Relaxed structures from a DFT study of these cases:
- N in place of one Ru atom in the top plane of the Ru(10-11) surface
- N in place of one Ru atom 0.3 Å below the Ru(10-11) surface
- N in place of one Ru atom 2.3 Å below the Ru(10-11) surface
- N in place of one Ru atom 4.4 Å below the Ru(10-11) surface

They can include metastable forms, forms that only their symmetry keeps from distorting, and reference structures, such as a clean host or a free molecule. Many lattices were held, and may come from another functional. Learned potentials proposed many of the starting structures, and made any amorphous part.

A slab (1 N and 59 Ru atoms), relaxed in rev-vdW-DF2 with the first 20 atoms held:
60
Lattice="8.3445 0 0 -2.6488 7.9129 0 0 0 24.1" pbc="T T F"
Ru 7.756 1.501 5.5
Ru 5.557 3.083 5.5
Ru 3.358 4.666 5.5
Ru 1.16 6.248 5.5
Ru -1.039 7.831 5.5
Ru 4.023 0.952 5.843
Ru 1.825 2.535 5.843
Ru -0.374 4.117 5.843
Ru 5.772 5.7 5.843
Ru 3.573 7.283 5.843
Ru 5.997 1.376 7.556
Ru 3.798 2.958 7.556
Ru 1.6 4.541 7.556
Ru -0.599 6.123 7.556
Ru 5.547 7.706 7.556
Ru 2.264 0.827 7.899
Ru 0.066 2.41 7.899
Ru 6.212 3.992 7.899
Ru 4.013 5.575 7.899
Ru 1.814 7.158 7.899
Ru 4.239 1.252 9.619
Ru 2.039 2.833 9.619
Ru -0.16 4.417 9.629
Ru 5.991 6 9.612
Ru 3.787 7.581 9.615
Ru 0.508 0.707 9.961
Ru 6.653 2.287 9.964
Ru 4.452 3.869 9.954
Ru 2.253 5.445 9.955
Ru 0.06 7.033 9.963
Ru 2.477 1.124 11.654
Ru 0.282 2.708 11.664
Ru 6.426 4.296 11.659
Ru 4.225 5.873 11.665
Ru 2.035 7.457 11.669
Ru 7.101 0.579 12.014
Ru 4.881 2.164 12.021
Ru 2.691 3.743 12.025
Ru 0.506 5.318 12.04
Ru -1.707 6.915 12.012
Ru 6.86 2.579 13.738
Ru 2.484 5.756 13.734
Ru 0.262 7.335 13.747
Ru 0.718 0.988 13.775
Ru 4.661 4.169 13.758
Ru 3.131 2.023 14.048
Ru 5.337 0.45 14.087
Ru 0.916 3.6 14.07
Ru -1.291 5.209 14.084
Ru 4.881 6.769 14.062
Ru 7.308 0.886 15.706
Ru 5.077 2.475 15.736
Ru -1.467 7.24 15.705
Ru 2.94 4.048 15.795
Ru 0.722 5.707 15.786
Ru 3.579 0.337 16.044
Ru -0.855 3.467 16.038
Ru 5.343 5.059 16.038
Ru 3.137 6.691 16.009
N 1.058 3.804 16.278

A slab (1 N and 59 Ru atoms), relaxed in rev-vdW-DF2 with the first 20 atoms held:
60
Lattice="8.3445 0 0 -2.6488 7.9129 0 0 0 24.1" pbc="T T F"
Ru 7.756 1.501 5.5
Ru 5.557 3.083 5.5
Ru 3.358 4.666 5.5
Ru 1.16 6.248 5.5
Ru -1.039 7.831 5.5
Ru 4.023 0.952 5.843
Ru 1.825 2.535 5.843
Ru -0.374 4.117 5.843
Ru 5.772 5.7 5.843
Ru 3.573 7.283 5.843
Ru 5.997 1.376 7.556
Ru 3.798 2.958 7.556
Ru 1.6 4.541 7.556
Ru -0.599 6.123 7.556
Ru 5.547 7.706 7.556
Ru 2.264 0.827 7.899
Ru 0.066 2.41 7.899
Ru 6.212 3.992 7.899
Ru 4.013 5.575 7.899
Ru 1.814 7.158 7.899
Ru 4.24 1.251 9.624
Ru 2.042 2.838 9.626
Ru -0.159 4.415 9.617
Ru 5.987 5.995 9.61
Ru 3.785 7.583 9.612
Ru 0.513 0.709 9.962
Ru 6.654 2.29 9.96
Ru 4.449 3.862 9.954
Ru 2.251 5.449 9.956
Ru 0.061 7.034 9.962
Ru 2.486 1.131 11.666
Ru 0.281 2.708 11.671
Ru 6.408 4.289 11.684
Ru 4.231 5.876 11.658
Ru 2.029 7.437 11.681
Ru 7.098 0.583 12.007
Ru 4.901 2.152 12.027
Ru 2.699 3.743 12.019
Ru 0.485 5.324 12.015
Ru -1.7 6.913 12.009
Ru 4.663 4.186 13.742
Ru 2.478 5.723 13.734
Ru 0.257 7.312 13.746
Ru 0.712 1.006 13.771
Ru 6.867 2.578 13.756
Ru 3.107 2.03 14.036
Ru 4.872 6.793 14.046
Ru 5.333 0.442 14.077
Ru 0.935 3.598 14.087
Ru -1.264 5.188 14.083
Ru 7.287 0.887 15.74
Ru 0.742 5.626 15.74
Ru -1.49 7.211 15.727
Ru 5.068 2.544 15.802
Ru 3.611 0.297 16.036
Ru -0.813 3.472 16.032
Ru 5.244 5.166 16.033
Ru 3.175 6.573 16.003
Ru 1.457 2.017 16.054
N 3.324 2.145 16.618

A slab (1 N and 59 Ru atoms), relaxed in rev-vdW-DF2 with the first 20 atoms held:
60
Lattice="8.3445 0 0 -2.6488 7.9129 0 0 0 24.1" pbc="T T F"
Ru 7.756 1.501 5.5
Ru 5.557 3.083 5.5
Ru 3.358 4.666 5.5
Ru 1.16 6.248 5.5
Ru -1.039 7.831 5.5
Ru 4.023 0.952 5.843
Ru 1.825 2.535 5.843
Ru -0.374 4.117 5.843
Ru 5.772 5.7 5.843
Ru 3.573 7.283 5.843
Ru 5.997 1.376 7.556
Ru 3.798 2.958 7.556
Ru 1.6 4.541 7.556
Ru -0.599 6.123 7.556
Ru 5.547 7.706 7.556
Ru 2.264 0.827 7.899
Ru 0.066 2.41 7.899
Ru 6.212 3.992 7.899
Ru 4.013 5.575 7.899
Ru 1.814 7.158 7.899
Ru 4.237 1.248 9.622
Ru 2.042 2.839 9.622
Ru -0.16 4.415 9.622
Ru 5.987 5.996 9.614
Ru 3.787 7.583 9.613
Ru 0.511 0.712 9.962
Ru 6.648 2.288 9.967
Ru 4.453 3.864 9.961
Ru 2.251 5.448 9.953
Ru 0.059 7.031 9.957
Ru 4.23 5.874 11.649
Ru 2.482 1.124 11.663
Ru 0.282 2.712 11.668
Ru 6.409 4.284 11.693
Ru 2.029 7.441 11.676
Ru 7.094 0.588 12.005
Ru 4.9 2.163 12.027
Ru 2.704 3.744 12.023
Ru 0.48 5.323 12.025
Ru -1.697 6.91 12.014
Ru 0.725 1.005 13.746
Ru 2.474 5.722 13.738
Ru 6.869 2.574 13.772
Ru 4.652 4.183 13.763
Ru 0.274 7.338 13.756
Ru 4.867 6.768 14.015
Ru 5.332 0.431 14.071
Ru 3.102 2.047 14.087
Ru 0.959 3.593 14.056
Ru -1.263 5.195 14.063
Ru 7.347 0.841 15.729
Ru 0.72 5.623 15.721
Ru -1.452 7.244 15.72
Ru 5.06 2.445 15.766
Ru 3.588 0.336 16.017
Ru 1.349 1.903 16.013
Ru 3.149 6.601 15.998
Ru -0.793 3.479 16.108
Ru 5.24 5.295 16.166
N 5.838 3.703 16.999

A slab (1 N and 59 Ru atoms), relaxed in rev-vdW-DF2 with the first 20 atoms held:
60
Lattice="8.3445 0 0 -2.6488 7.9129 0 0 0 24.1" pbc="T T F"
Ru 7.756 1.501 5.5
Ru 5.557 3.083 5.5
Ru 3.358 4.666 5.5
Ru 1.16 6.248 5.5
Ru -1.039 7.831 5.5
Ru 4.023 0.952 5.843
Ru 1.825 2.535 5.843
Ru -0.374 4.117 5.843
Ru 5.772 5.7 5.843
Ru 3.573 7.283 5.843
Ru 5.997 1.376 7.556
Ru 3.798 2.958 7.556
Ru 1.6 4.541 7.556
Ru -0.599 6.123 7.556
Ru 5.547 7.706 7.556
Ru 2.264 0.827 7.899
Ru 0.066 2.41 7.899
Ru 6.212 3.992 7.899
Ru 4.013 5.575 7.899
Ru 1.814 7.158 7.899
Ru 4.225 1.25 9.629
Ru 2.043 2.839 9.614
Ru -0.156 4.403 9.629
Ru 5.988 6.002 9.62
Ru 3.791 7.583 9.62
Ru 0.511 0.709 9.968
Ru 6.647 2.291 9.957
Ru 4.45 3.874 9.958
Ru 2.261 5.45 9.958
Ru 0.062 7.031 9.957
Ru 2.473 1.12 11.672
Ru 0.278 2.7 11.672
Ru 6.42 4.288 11.666
Ru 4.243 5.895 11.671
Ru 2.029 7.449 11.666
Ru 7.106 0.574 12.005
Ru 4.897 2.163 11.999
Ru 2.694 3.742 12.006
Ru 0.497 5.33 12
Ru -1.711 6.921 12.005
Ru 6.85 2.578 13.748
Ru 4.67 4.16 13.745
Ru 2.464 5.748 13.745
Ru 0.271 7.314 13.749
Ru 4.914 6.825 14.033
Ru 5.311 0.448 14.052
Ru 3.128 2.013 14.051
Ru 0.917 3.605 14.05
Ru -1.261 5.177 14.052
N 0.308 0.426 14.87
Ru 5.097 2.512 15.723
Ru 2.866 3.981 15.717
Ru 0.766 5.631 15.723
Ru 1.304 1.81 15.832
Ru 7.098 0.863 15.907
Ru -1.433 7.003 15.908
Ru 3.566 0.343 16.022
Ru -0.805 3.49 16.021
Ru 5.265 5.02 16.058
Ru 3.091 6.586 16.058

A slab (1 N and 59 Ru atoms), relaxed in rev-vdW-DF2 with the first 20 atoms held:
60
Lattice="8.3445 0 0 -2.6488 7.9129 0 0 0 24.1" pbc="T T F"
Ru 7.756 1.501 5.5
Ru 5.557 3.083 5.5
Ru 3.358 4.666 5.5
Ru 1.16 6.248 5.5
Ru -1.039 7.831 5.5
Ru 4.023 0.952 5.843
Ru 1.825 2.535 5.843
Ru -0.374 4.117 5.843
Ru 5.772 5.7 5.843
Ru 3.573 7.283 5.843
Ru 5.997 1.376 7.556
Ru 3.798 2.958 7.556
Ru 1.6 4.541 7.556
Ru -0.599 6.123 7.556
Ru 5.547 7.706 7.556
Ru 2.264 0.827 7.899
Ru 0.066 2.41 7.899
Ru 6.212 3.992 7.899
Ru 4.013 5.575 7.899
Ru 1.814 7.158 7.899
Ru 4.227 1.251 9.631
Ru 2.044 2.842 9.614
Ru -0.149 4.406 9.633
Ru 5.99 6.003 9.623
Ru 3.788 7.581 9.618
Ru 0.507 0.707 9.962
Ru 6.647 2.289 9.955
Ru 4.451 3.874 9.958
Ru 2.261 5.453 9.962
Ru 0.065 7.027 9.957
Ru 2.476 1.131 11.653
Ru 0.277 2.697 11.662
Ru 6.419 4.286 11.665
Ru 4.236 5.889 11.69
Ru 2.023 7.443 11.682
Ru 7.106 0.57 12.011
Ru 4.901 2.16 12.002
Ru 2.7 3.745 12.006
Ru 0.493 5.332 12.012
Ru -1.726 6.915 11.978
Ru 6.86 2.557 13.74
Ru 4.674 4.158 13.735
Ru 2.478 5.715 13.743
Ru 0.204 7.355 13.741
Ru 0.927 3.584 14.041
Ru 5.318 0.417 14.07
Ru 3.173 2.037 14.052
Ru -1.258 5.139 14.076
Ru 5.009 6.915 14.086
N 1.023 0.105 14.461
Ru 1.229 1.653 15.698
Ru 5.125 2.467 15.739
Ru 2.847 3.949 15.729
Ru 0.799 5.591 15.732
Ru 7.148 0.876 15.827
Ru 3.575 0.34 16.048
Ru -0.781 3.445 16.01
Ru 3.149 6.574 16.025
Ru -1.401 6.918 15.998
Ru 5.264 4.977 16.051

A slab (1 N and 59 Ru atoms), relaxed in rev-vdW-DF2 with the first 20 atoms held:
60
Lattice="8.3445 0 0 -2.6488 7.9129 0 0 0 24.1" pbc="T T F"
Ru 7.756 1.501 5.5
Ru 5.557 3.083 5.5
Ru 3.358 4.666 5.5
Ru 1.16 6.248 5.5
Ru -1.039 7.831 5.5
Ru 4.023 0.952 5.843
Ru 1.825 2.535 5.843
Ru -0.374 4.117 5.843
Ru 5.772 5.7 5.843
Ru 3.573 7.283 5.843
Ru 5.997 1.376 7.556
Ru 3.798 2.958 7.556
Ru 1.6 4.541 7.556
Ru -0.599 6.123 7.556
Ru 5.547 7.706 7.556
Ru 2.264 0.827 7.899
Ru 0.066 2.41 7.899
Ru 6.212 3.992 7.899
Ru 4.013 5.575 7.899
Ru 1.814 7.158 7.899
Ru 4.243 1.247 9.612
Ru 2.027 2.831 9.621
Ru -0.128 4.444 9.588
Ru 5.985 6.004 9.622
Ru 3.795 7.577 9.62
Ru 6.699 2.297 9.901
Ru 4.432 3.882 9.937
Ru 0.507 0.701 9.962
Ru 2.258 5.443 9.971
Ru 0.064 7.053 9.965
Ru 6.427 4.388 11.62
Ru 2.47 1.125 11.666
Ru 4.231 5.83 11.673
Ru 1.997 7.447 11.671
N 6.91 2.491 11.886
Ru 7.139 0.516 12.033
Ru 4.892 2.192 12.047
Ru 2.668 3.729 12.03
Ru 0.522 5.302 12.017
Ru -1.707 6.935 12.022
Ru 0.755 0.981 13.8
Ru 4.645 4.18 13.796
Ru 2.468 5.72 13.75
Ru 0.27 7.316 13.763
Ru 6.894 2.531 13.875
Ru 5.313 0.403 14.13
Ru 3.141 2.016 14.074
Ru 0.958 3.614 14.079
Ru -1.248 5.178 14.091
Ru 4.869 6.775 14.084
Ru -1.465 7.219 15.737
Ru 7.332 0.878 15.776
Ru 5.129 2.475 15.76
Ru 2.922 4.051 15.758
Ru 0.736 5.633 15.755
Ru 3.569 0.31 16.045
Ru 3.124 6.622 16.045
Ru 1.383 1.903 16.066
Ru -0.802 3.49 16.071
Ru 5.333 5.062 16.053

A slab (1 N and 59 Ru atoms), relaxed in rev-vdW-DF2 with the first 20 atoms held:
60
Lattice="8.3445 0 0 -2.6488 7.9129 0 0 0 24.1" pbc="T T F"
Ru 7.756 1.501 5.5
Ru 5.557 3.083 5.5
Ru 3.358 4.666 5.5
Ru 1.16 6.248 5.5
Ru -1.039 7.831 5.5
Ru 4.023 0.952 5.843
Ru 1.825 2.535 5.843
Ru -0.374 4.117 5.843
Ru 5.772 5.7 5.843
Ru 3.573 7.283 5.843
Ru 5.997 1.376 7.556
Ru 3.798 2.958 7.556
Ru 1.6 4.541 7.556
Ru -0.599 6.123 7.556
Ru 5.547 7.706 7.556
Ru 2.264 0.827 7.899
Ru 0.066 2.41 7.899
Ru 6.212 3.992 7.899
Ru 4.013 5.575 7.899
Ru 1.814 7.158 7.899
Ru 4.245 1.253 9.618
Ru 2.06 2.852 9.607
Ru -0.15 4.441 9.607
Ru 5.986 6.006 9.618
Ru 3.769 7.556 9.602
Ru 6.637 2.309 9.95
Ru 4.457 3.861 9.95
Ru 0.047 7.035 9.95
Ru 0.532 0.698 9.951
Ru 2.249 5.443 9.972
N -0.25 1.974 11.198
Ru 2.505 1.12 11.672
Ru 6.413 4.313 11.672
Ru 4.245 5.852 11.666
Ru 2.004 7.466 11.666
Ru 7.07 0.549 12.047
Ru 4.898 2.182 12.023
Ru 2.673 3.747 12.022
Ru 0.507 5.307 12.021
Ru -1.685 6.919 12.023
Ru 2.459 5.736 13.738
Ru 0.732 0.998 13.776
Ru 6.86 2.593 13.777
Ru 4.661 4.165 13.766
Ru 0.271 7.324 13.765
Ru 5.327 0.444 14.082
Ru 3.116 2.023 14.069
Ru 0.946 3.632 14.061
Ru -1.27 5.179 14.068
Ru 4.876 6.774 14.082
Ru 7.317 0.889 15.737
Ru 5.143 2.49 15.721
Ru 2.921 4.069 15.742
Ru 0.732 5.644 15.742
Ru -1.468 7.249 15.72
Ru 3.575 0.333 16.036
Ru 1.366 1.917 16.04
Ru -0.813 3.487 16.041
Ru 5.327 5.076 16.036
Ru 3.114 6.646 16.032
